Relaxed surfaces of MoB6O12 (R-3)

Miller indices refer to the conventional cell with roughly a = 7.2 Å, c = 14.8 Å. A slab's termination, or an adsorbate's site, needn't be the most stable one. Unless it was free, the lattice is the bulk crystal's, which may come from another functional.

A (0001) slab (12 B, 2 Mo and 24 O atoms), relaxed in r2SCAN+rVV10:
38
Lattice="7.1267 0 0 -3.5634 6.1719 0 0 0 22.5239" pbc="T T F"
B 0.279 2.772 7.337
O -1.028 3.198 7.282
O 1.308 3.682 7.282
B -1.303 4.544 7.337
B 1.024 5.028 7.337
O -0.279 5.463 7.282
O 0.545 1.448 7.461
O -2.582 4.976 7.461
O 2.037 5.92 7.461
Mo 0 0 8.556
O 1.529 0.248 9.646
O 6.147 1.2 9.646
O 3.014 4.724 9.646
B 2.538 1.139 9.791
B 4.872 1.629 9.791
B 3.28 3.405 9.791
O 3.846 0.709 9.853
O 2.254 2.487 9.853
O 4.59 2.976 9.853
B 3.846 0.71 12.733
O 2.537 1.139 12.671
O 4.872 1.627 12.671
B 2.255 2.486 12.733
B 4.589 2.976 12.733
O 3.281 3.406 12.671
O 0.979 2.915 12.878
O -1.529 3.866 12.878
O 0.55 5.563 12.878
Mo 0 4.115 13.968
O -0.545 2.667 15.063
O 1.526 4.366 15.063
O -0.981 5.311 15.063
O 5.819 0.432 15.242
O 1.028 0.916 15.242
B -0.279 1.343 15.187
O 3.843 4.823 15.242
B 2.54 5.259 15.187
B -2.261 5.742 15.187

A (0001) slab (18 B, 3 Mo and 36 O atoms), relaxed in r2SCAN+rVV10 with the first 19 atoms held:
57
Lattice="7.1267 0 0 -3.5634 6.1719 0 0 0 27.9011" pbc="T T F"
B 3.848 0.71 12.725
O 2.537 1.138 12.667
O 4.873 1.629 12.667
B 2.254 2.485 12.725
B 4.588 2.977 12.725
O 3.28 3.406 12.667
O 0.977 2.912 12.861
O -1.53 3.87 12.861
O 0.553 5.562 12.861
Mo 0 4.115 13.951
O -0.553 2.667 15.04
O 1.53 4.36 15.04
O -0.977 5.317 15.04
O 5.817 0.429 15.234
O 1.026 0.92 15.234
B -0.284 1.348 15.176
O 3.847 4.823 15.234
B 2.538 5.252 15.176
B -2.254 5.744 15.176
B 0.279 2.772 7.337
O -1.028 3.198 7.282
O 1.308 3.682 7.282
B -1.303 4.544 7.337
B 1.024 5.028 7.337
O -0.279 5.463 7.282
O 0.545 1.448 7.461
O -2.582 4.976 7.461
O 2.037 5.92 7.461
Mo 0 0 8.556
O 1.529 0.248 9.646
O 6.147 1.2 9.646
O 3.014 4.724 9.646
B 2.538 1.139 9.791
B 4.872 1.629 9.791
B 3.28 3.405 9.791
O 3.846 0.709 9.853
O 2.254 2.487 9.853
O 4.59 2.976 9.853
O -0.282 1.349 18.048
O 2.537 5.253 18.048
O -2.254 5.742 18.048
B 5.818 0.429 18.11
B 1.026 0.919 18.11
B 3.846 4.824 18.11
O 4.543 0.857 18.255
O 2.034 1.809 18.255
O 4.113 3.505 18.255
Mo 3.563 2.057 19.345
O 3.018 0.61 20.441
O 5.09 2.309 20.441
O 2.582 3.253 20.441
O 0.279 2.766 20.619
B -1.024 3.202 20.565
B 1.303 3.685 20.565
O -1.308 4.547 20.619
O 1.028 5.031 20.619
B -0.279 5.458 20.565
